Relaxed point defects in HgCaO2 (R-3m)

Each is one defect in a periodic cell, named by the atoms that it adds and removes. Nearby atoms may have rearranged, and its site needn't be the most stable one. Unless it was free, the lattice is the bulk crystal's, which may come from another functional.

One interstitial H atom (Ca12HHg12O24, charge +1), loosely relaxed in HSE06:
49
Lattice="-7.1496 2.0639 -6.233 -1.7874 -7.2237 -6.233 -8.937 1.032 6.233" pbc="T T T"
H -7.526 -4.705 -10.655
O -8.485 -4.964 -10.624
Ca -8.967 -3.01 -9.234
O -10.711 -4.173 -8.222
O -7.202 -4.178 -8.177
O -14.323 -4.145 -8.192
O -8.957 -1.007 -8.151
Hg -3.607 -4.157 -6.223
Hg -14.382 -4.124 -6.23
Hg -10.746 -4.146 -6.249
Hg -7.18 -4.146 -6.206
Hg -12.55 -1.054 -6.202
Hg -8.955 -1.013 -6.185
Hg -5.406 -1.026 -6.172
O -3.577 -4.168 -4.252
O -14.567 -4.085 -4.257
O -10.788 -4.128 -4.282
O -7.166 -4.136 -4.241
O -12.565 -1.048 -4.233
O -8.95 -1.005 -4.219
O -5.399 -1.038 -4.201
Ca -12.599 -5.142 -3.158
Ca -8.963 -5.153 -3.148
Ca -5.382 -5.175 -3.094
Ca -10.775 -2.089 -3.103
Ca -7.187 -2.103 -3.08
Ca -3.603 -2.102 -3.095
Ca -14.347 -2.04 -3.058
Ca -12.559 1.013 -3.091
Ca -9.043 0.955 -2.986
Ca -5.329 0.874 -2.878
O -12.573 -3.124 -1.96
O -8.991 -3.126 -1.945
O -5.386 -3.121 -1.938
O -3.532 -0.063 -1.904
O -14.359 0.018 -1.91
O -10.789 -0.042 -1.941
O -7.214 -0.025 -1.936
Hg -10.63 -6.116 -0.143
Hg -8.977 -3.089 0.023
Hg -10.793 -0.024 0.024
Hg -7.201 -0.021 0.037
Hg -3.537 -0.049 0.063
O -8.981 -3.105 1.996
O -10.793 0.005 1.986
O -7.179 -0.009 1.999
O -3.547 -0.032 2.026
Ca -8.981 -1.038 3.107
O -9.035 1.043 4.172

One interstitial H atom (Ca12HHg12O24, atomic moments summing to 0.7 μB), relaxed in HSE06:
49
Lattice="-7.1496 2.0639 -6.233 -1.7874 -7.2237 -6.233 -8.937 1.032 6.233" pbc="T T T"
H -7.813 -4.543 -10.835
O -8.618 -4.981 -10.512
Ca -8.952 -3.014 -9.235
O -10.709 -4.158 -8.226
O -14.293 -4.137 -8.187
O -7.144 -4.126 -8.156
O -8.946 -0.996 -8.184
Hg -10.713 -4.126 -6.254
Hg -3.559 -4.166 -6.217
Hg -14.337 -4.13 -6.223
Hg -7.126 -4.113 -6.189
Hg -12.512 -1.032 -6.211
Hg -8.943 -1.01 -6.205
Hg -5.391 -0.997 -6.213
O -14.371 -4.109 -4.251
O -10.726 -4.102 -4.29
O -7.131 -4.115 -4.224
O -3.57 -4.144 -4.245
O -12.524 -1.034 -4.242
O -8.938 -1.044 -4.23
O -5.377 -1.016 -4.24
Ca -12.503 -5.161 -3.145
Ca -8.931 -5.155 -3.113
Ca -5.366 -5.163 -3.096
Ca -14.299 -2.059 -3.079
Ca -10.729 -2.072 -3.106
Ca -7.154 -2.068 -3.095
Ca -3.582 -2.069 -3.121
Ca -12.522 1.033 -3.103
Ca -8.953 1.021 -3.128
Ca -5.301 0.973 -2.99
O -12.515 -3.111 -1.956
O -8.941 -3.09 -1.955
O -14.314 0.006 -1.951
O -10.704 0.008 -1.992
O -7.17 0.019 -1.986
O -5.358 -3.099 -1.947
O -3.548 -0.032 -1.949
Hg -0.536 -0.295 -0.153
Hg -8.958 -3.12 0.01
Hg -10.732 -0.003 -0.025
Hg -7.146 0.007 -0.015
Hg -3.558 -0.02 0.03
O -10.756 -0.012 1.94
O -7.129 -0.007 1.948
O -8.955 -3.147 1.981
O -3.59 0.007 2.005
Ca -8.935 -1.017 3.091
O -8.905 1.055 4.101

One interstitial H atom (Ca12HHg12O24, charge -1), relaxed in HSE06:
49
Lattice="-7.1496 2.0639 -6.233 -1.7874 -7.2237 -6.233 -8.937 1.032 6.233" pbc="T T T"
O -8.443 -4.885 -10.542
Ca -8.933 -3.039 -9.258
O -10.703 -4.207 -8.255
O -8.984 -1.04 -8.183
O -14.302 -4.15 -8.148
O -7.139 -4.119 -8.1
Hg -10.706 -4.145 -6.278
Hg -3.577 -4.202 -6.19
Hg -14.329 -4.137 -6.185
Hg -8.997 -1.066 -6.187
Hg -12.526 -1.042 -6.172
Hg -5.439 -0.987 -6.17
Hg -7.133 -4.108 -6.135
H -16.552 -3.507 -4.672
O -10.746 -4.113 -4.312
O -3.599 -4.157 -4.218
O -14.335 -4.103 -4.215
O -7.145 -4.123 -4.172
O -8.986 -1.153 -4.196
O -12.54 -1.044 -4.204
O -5.41 -1.029 -4.199
Ca -8.994 0.992 -3.236
Ca -12.48 -5.194 -3.08
Ca -8.972 -5.177 -3.068
Ca -5.383 -5.185 -3.069
Ca -10.751 -2.105 -3.081
Ca -7.186 -2.077 -3.062
Ca -3.6 -2.079 -3.086
Ca -12.558 1.028 -3.073
Ca -14.314 -2.059 -3.04
Ca -5.326 0.993 -2.982
O -10.721 -0.006 -1.982
O -7.217 0.037 -1.996
O -12.534 -3.119 -1.928
O -8.963 -3.099 -1.91
O -5.382 -3.114 -1.909
O -14.329 0.003 -1.909
O -3.605 -0.042 -1.945
Hg -0.768 -0.43 -0.097
Hg -10.743 -0.009 -0.014
Hg -7.165 0.019 -0.021
Hg -8.963 -3.105 0.056
Hg -3.624 -0.043 0.051
O -7.144 -0.017 1.943
O -8.922 -3.075 2.024
O -10.785 -0.022 1.952
O -3.704 0.016 2.042
Ca -8.954 -0.969 3.167
O -8.892 1.078 4.137
